Relaxed structures from a DFT study of Ga on Zn's site next to Zn on Ga's site in InGaZnO4 (P2/m)

They can include metastable forms and reference structures, such as a clean host or a free molecule. Learned potentials proposed many of the starting structures, and made any amorphous part.

A periodic cell (24 Ga, 24 In, 96 O and 24 Zn atoms, charge +1, net moment 1 μB), relaxed in HSEsol:
168
Lattice="-9.4319 3.2695 -8.5301 -1.9852 -9.8084 8.5301 -7.6937 6.5389 8.5301" pbc="T T T"
O -11.369 4.898 -5.38
O -8.538 3.25 -5.328
In -7.568 1.639 -4.282
In -10.419 3.273 -4.269
In -10.416 0.003 -4.206
O -6.611 0.004 -3.288
O -12.306 3.271 -3.265
O -9.465 1.648 -3.158
O -9.463 -1.63 -3.149
Zn -12.352 -0.004 -1.274
Zn -6.639 0.005 -1.314
Zn -12.354 3.268 -1.295
Zn -6.648 3.272 -1.321
Zn -12.363 6.523 -1.289
Zn -15.244 8.188 -1.27
Ga -9.477 -1.623 -1.209
Ga -9.48 1.642 -1.217
Ga -3.787 1.636 -1.229
Ga -9.485 4.899 -1.232
O -10.39 -3.25 -1.032
O -10.385 0.01 -1.045
O -4.676 -0.01 -1.043
O -10.393 3.27 -1.035
O -7.642 -1.625 -0.912
O -13.365 1.635 -0.914
O -7.645 1.637 -0.917
O -13.387 4.901 -0.912
O -9.457 -4.863 0.949
O -9.47 -1.62 0.91
O -3.733 -1.632 0.872
O -9.473 1.635 0.914
O -3.779 1.628 0.906
O -15.184 4.89 0.917
O -9.477 4.894 0.909
O -15.14 8.154 0.939
O -12.451 -3.279 1.021
O -6.717 -3.255 1.026
O -12.445 -0.007 1.021
O -6.729 0.009 1.037
O -1.07 -0.025 1.015
O -12.44 3.259 1.032
O -6.739 3.269 1.036
O -12.417 6.508 1.033
Zn -10.503 -6.487 1.229
Ga -7.627 -4.885 1.223
Ga -13.356 -1.642 1.222
Ga -7.634 -1.626 1.22
Ga -13.353 1.626 1.224
Ga -7.64 1.638 1.221
Ga -13.347 4.889 1.221
Zn -4.763 -3.265 1.295
Zn -10.491 -3.246 1.301
Ga -1.939 -1.638 1.299
Zn -10.487 0.005 1.307
Zn -4.774 -0.005 1.303
Zn -10.482 3.266 1.306
Zn -16.209 6.496 1.282
O -7.628 -4.902 3.149
O -7.645 -1.631 3.15
O -13.354 4.9 3.148
O -13.343 8.177 3.133
O -1.932 -1.656 3.182
O -13.361 -1.64 3.153
O -13.357 1.624 3.156
O -7.659 1.646 3.164
O -7.672 4.888 3.15
O -16.246 6.551 3.232
O -10.537 -3.264 3.266
O -4.799 -3.267 3.263
O -10.536 -0.007 3.271
O -4.813 -0.011 3.272
O -4.805 3.249 3.258
O -16.246 3.268 3.267
O -10.507 3.266 3.283
O -10.525 6.547 3.268
In -9.554 -4.904 4.226
In -6.697 3.268 4.238
In -15.263 4.901 4.249
In -6.696 -6.531 4.265
In -3.852 -4.899 4.297
In -12.418 -3.271 4.271
In -6.7 -3.266 4.258
In -15.276 -1.64 4.255
In -9.56 -1.639 4.264
In -3.856 -1.637 4.299
In -12.423 -0.011 4.272
In -6.705 -0.001 4.262
In -15.269 1.629 4.271
In -9.567 1.62 4.265
In -3.849 1.63 4.272
In -12.415 3.263 4.256
In -9.563 4.914 4.263
In -12.41 6.538 4.262
O -8.598 -6.536 5.237
O -8.59 -3.275 5.25
O -2.878 -6.541 5.27
O -14.307 -3.267 5.278
O -2.882 -3.269 5.284
O -14.311 -0.017 5.286
O -8.592 -0.001 5.262
O -14.3 3.267 5.257
O -8.591 3.267 5.329
O -5.766 -8.17 5.369
O -11.457 -4.916 5.361
O -5.763 -4.899 5.381
O -11.473 -1.638 5.381
O -5.767 -1.637 5.383
O -17.18 1.621 5.384
O -11.478 1.632 5.373
O -5.775 1.641 5.386
O -11.472 4.899 5.37
Zn -2.921 -6.543 7.242
Zn -8.633 -3.274 7.214
Zn -14.352 0.008 7.249
Zn -8.628 -0.014 7.229
Zn -14.342 3.275 7.224
Ga -8.65 3.255 7.217
Zn -8.629 6.554 7.216
Ga -5.769 -4.908 7.314
Ga -11.478 -1.64 7.306
Ga -5.766 -1.648 7.314
Ga -17.19 1.65 7.312
Ga -11.481 1.638 7.295
Ga -5.79 1.612 7.308
Ga -11.472 4.896 7.295
O -6.679 -6.541 7.494
O -12.379 -3.278 7.493
O -6.678 -3.276 7.509
O -12.372 0.004 7.503
O -6.68 -0.021 7.511
O -9.608 1.699 7.51
O -12.378 3.268 7.502
O -9.594 4.826 7.511
O -3.942 -8.18 7.611
O -9.638 -4.906 7.613
O -3.935 -4.91 7.616
O -9.641 -1.636 7.616
O -18.14 0.075 7.608
O -15.353 1.643 7.623
O -6.825 3.19 7.554
O -15.335 -1.646 7.714
O -5.757 -4.911 9.443
O -11.465 -1.635 9.44
O -5.754 -1.641 9.446
O -11.419 1.642 9.409
O -8.74 0.025 9.521
O -8.753 3.269 9.487
O -8.731 -3.271 9.568
O -14.398 0.024 9.553
Ga -3.935 -8.177 9.749
Ga -9.631 -4.909 9.743
Ga -9.63 -1.634 9.744
Zn -6.766 -6.545 9.821
Zn -12.449 -3.282 9.832
Zn -6.767 -3.276 9.822
Ga -15.244 -1.638 9.754
Zn -12.444 0.013 9.831
Zn -6.769 -0.017 9.831
Ga -9.625 1.634 9.833
O -9.625 -1.618 11.673
O -9.616 1.65 11.714
O -6.796 -3.263 11.789
O -12.497 0.015 11.797
In -8.69 -3.272 12.767
In -11.54 -1.628 12.791
In -8.682 -0.007 12.826
O -7.764 -4.912 13.847
O -10.571 -3.268 13.783

A periodic cell (24 Ga, 24 In, 96 O and 24 Zn atoms), relaxed in HSEsol:
168
Lattice="-9.4319 3.2695 -8.5301 -1.9852 -9.8084 8.5301 -7.6937 6.5389 8.5301" pbc="T T T"
O -11.361 4.893 -5.379
O -8.541 3.262 -5.264
In -7.573 1.639 -4.26
In -10.424 0.013 -4.177
In -10.424 3.265 -4.241
O -6.613 0.002 -3.273
O -12.319 3.287 -3.244
O -9.476 -1.639 -3.131
O -9.452 1.646 -3.11
Zn -12.352 0.001 -1.263
Zn -6.634 0.007 -1.301
Zn -12.348 3.278 -1.284
Zn -6.646 3.273 -1.304
Zn -12.345 6.536 -1.307
Ga -9.476 -1.636 -1.199
Ga -9.475 1.643 -1.188
Ga -3.787 1.647 -1.24
Ga -9.483 4.902 -1.214
Ga -15.2 8.181 -1.226
O -4.68 0.018 -1.071
O -10.388 -3.271 -1.025
O -10.383 0.002 -1.016
O -10.39 3.273 -1.011
O -7.637 -1.632 -0.909
O -13.366 1.644 -0.899
O -7.638 1.639 -0.888
O -13.373 4.914 -0.911
O -3.803 -1.64 0.805
O -9.464 -4.911 0.908
O -9.464 -1.641 0.915
O -0.989 0.059 0.928
O -9.473 1.64 0.929
O -3.761 1.632 0.914
O -15.195 4.923 0.887
O -9.476 4.907 0.926
O -15.199 8.152 0.882
O -12.444 -3.265 1.021
O -6.72 -3.277 1.024
O -12.445 0.001 1.024
O -6.729 0.005 1.046
O -12.441 3.277 1.035
O -12.442 6.541 1.024
O -6.739 3.276 1.057
Ga -7.632 -4.906 1.211
Ga -13.355 -1.638 1.216
Ga -7.622 -1.639 1.216
Ga -13.354 1.64 1.217
Ga -7.634 1.637 1.234
Ga -13.355 4.911 1.215
Zn -10.495 -6.539 1.298
Zn -10.484 -3.28 1.291
Zn -4.749 -3.263 1.283
Zn -1.916 -1.631 1.302
Zn -10.479 -0.005 1.301
Zn -4.754 -0.018 1.29
Zn -10.479 3.277 1.332
Zn -16.207 6.538 1.345
O -7.64 -4.906 3.141
O -13.354 -1.64 3.146
O -7.636 -1.643 3.145
O -13.356 1.636 3.143
O -13.368 4.907 3.14
O -13.367 8.174 3.135
O -7.654 1.643 3.173
O -7.666 4.892 3.191
O -10.524 -3.278 3.26
O -4.797 -3.27 3.257
O -1.914 -1.655 3.263
O -10.52 -0.008 3.265
O -4.805 -0.011 3.266
O -16.246 3.28 3.254
O -10.497 3.275 3.305
O -4.816 3.263 3.271
O -16.259 6.541 3.284
O -10.522 6.536 3.286
In -6.702 -6.536 4.243
In -12.415 -0.011 4.248
In -9.555 -4.91 4.258
In -3.853 -4.899 4.283
In -12.409 -3.279 4.258
In -6.693 -3.272 4.251
In -15.266 -1.639 4.26
In -9.553 -1.647 4.253
In -3.832 -1.637 4.285
In -6.693 -0.009 4.251
In -15.268 1.634 4.251
In -9.56 1.619 4.289
In -3.842 1.63 4.257
In -12.416 3.271 4.261
In -6.699 3.265 4.271
In -15.27 4.905 4.265
In -9.567 4.913 4.345
In -12.418 6.542 4.266
O -14.31 3.267 5.248
O -8.582 -6.536 5.258
O -2.875 -6.529 5.26
O -14.294 -3.271 5.258
O -8.582 -3.277 5.254
O -2.899 -3.287 5.306
O -14.298 -0.004 5.254
O -8.577 -0.023 5.252
O -5.773 -8.154 5.355
O -11.462 -4.906 5.383
O -5.766 -4.903 5.377
O -11.467 -1.643 5.372
O -5.755 -1.642 5.38
O -17.169 1.642 5.375
O -11.487 1.617 5.351
O -5.761 1.628 5.383
O -8.576 3.245 5.353
O -11.506 4.903 5.377
Zn -2.919 -6.533 7.232
Zn -8.631 -3.282 7.221
Zn -14.335 -0.005 7.221
Zn -8.625 -0.029 7.219
Zn -14.335 3.267 7.219
Ga -5.77 -4.904 7.308
Ga -11.472 -1.647 7.3
Ga -5.764 -1.642 7.307
Ga -17.172 1.636 7.308
Ga -11.477 1.627 7.279
Ga -5.771 1.624 7.305
Ga -8.646 3.251 7.287
Ga -11.479 4.894 7.337
Zn -8.631 6.55 7.288
O -9.611 1.665 7.439
O -6.748 3.267 7.439
O -9.6 4.825 7.401
O -6.679 -6.532 7.509
O -12.377 -3.276 7.503
O -6.675 -3.27 7.51
O -18.067 0.003 7.472
O -12.369 -0.008 7.499
O -6.672 -0.008 7.507
O -12.385 3.239 7.46
O -3.949 -8.149 7.569
O -9.637 -4.908 7.623
O -3.94 -4.904 7.622
O -15.351 -1.644 7.609
O -9.639 -1.648 7.613
O -15.338 1.632 7.607
O -11.464 -1.639 9.445
O -11.406 1.631 9.396
O -8.676 3.174 9.363
O -5.759 -4.902 9.452
O -5.761 -1.632 9.451
O -14.424 -0.006 9.545
O -8.741 0.008 9.517
O -8.732 -3.275 9.577
Ga -3.909 -8.178 9.745
Ga -15.341 -1.638 9.739
Zn -6.758 -6.547 9.828
Ga -9.634 -4.907 9.783
Zn -6.769 -3.271 9.833
Ga -9.634 -1.64 9.755
Zn -12.458 0.008 9.815
Zn -6.77 0.007 9.818
Ga -9.607 1.631 9.826
Zn -12.47 -3.271 9.851
O -9.626 -1.621 11.682
O -9.612 1.66 11.707
O -6.813 -3.273 11.803
O -12.498 0.015 11.784
In -8.694 -3.267 12.81
In -11.543 -1.628 12.802
In -8.683 0.001 12.814
O -10.568 -3.247 13.813
O -7.743 -4.917 13.91
